Relaxed crystal structures

PdGeS (Pbca), relaxed in r2SCAN:
{"group": "Pbca", "cell": {"a": 5.911, "b": 5.922, "c": 12.007}, "sites": [["Pd", "8c", 0.9962, 0.1707, 0.3723], ["Ge", "8c", 0.1088, 0.0609, 0.1813], ["S", "8c", 0.8798, 0.2886, 0.0731]]}

RePS (P21/c), relaxed in r2SCAN:
{"group": "P2_1/c", "cell": {"a": 5.923, "b": 5.916, "c": 5.912, "beta": 117.82}, "sites": [["Re", "4e", 0.2481, -0.0001, 0.246], ["P", "4e", 0.3391, 0.3608, 0.1591], ["S", "4e", 0.1669, 0.6191, 0.3281]]}

PdGeS (R3), relaxed in r2SCAN:
{"group": "R3", "cell": {"a": 8.372, "c": 10.239}, "sites": [["Pd", "3a", 0, 0, 0], ["Pd", "9b", 0.6671, 0.8358, 0.3362], ["Ge", "3a", 0, 0, 0.3891], ["Ge", "9b", 0.4297, 0.3518, 0.4664], ["S", "3a", 0, 0, 0.6136], ["S", "9b", 0.5787, 0.6532, 0.5398]]}

PdSnS (R3), relaxed in HSE06:
{"group": "R3", "cell": {"a": 8.693, "c": 10.611}, "sites": [["Pd", "3a", 0, 0, -0.012], ["Pd", "9b", 0.6564, 0.8191, 0.3358], ["Sn", "3a", 0, 0, 0.3872], ["Sn", "9b", 0.4254, 0.3478, 0.463], ["S", "3a", 0, 0, 0.6211], ["S", "9b", 0.5824, 0.6625, 0.5411]]}

PbPtS (R3), relaxed in HSE06:
{"group": "R3", "cell": {"a": 8.822, "c": 10.781}, "sites": [["Pt", "3a", 0, 0, -0.02], ["Pt", "9b", 0.6485, 0.805, 0.3347], ["Pb", "3a", 0, 0, 0.3787], ["Pb", "9b", 0.4151, 0.3349, 0.4567], ["S", "3a", 0, 0, 0.6221], ["S", "9b", 0.578, 0.6622, 0.5393]]}
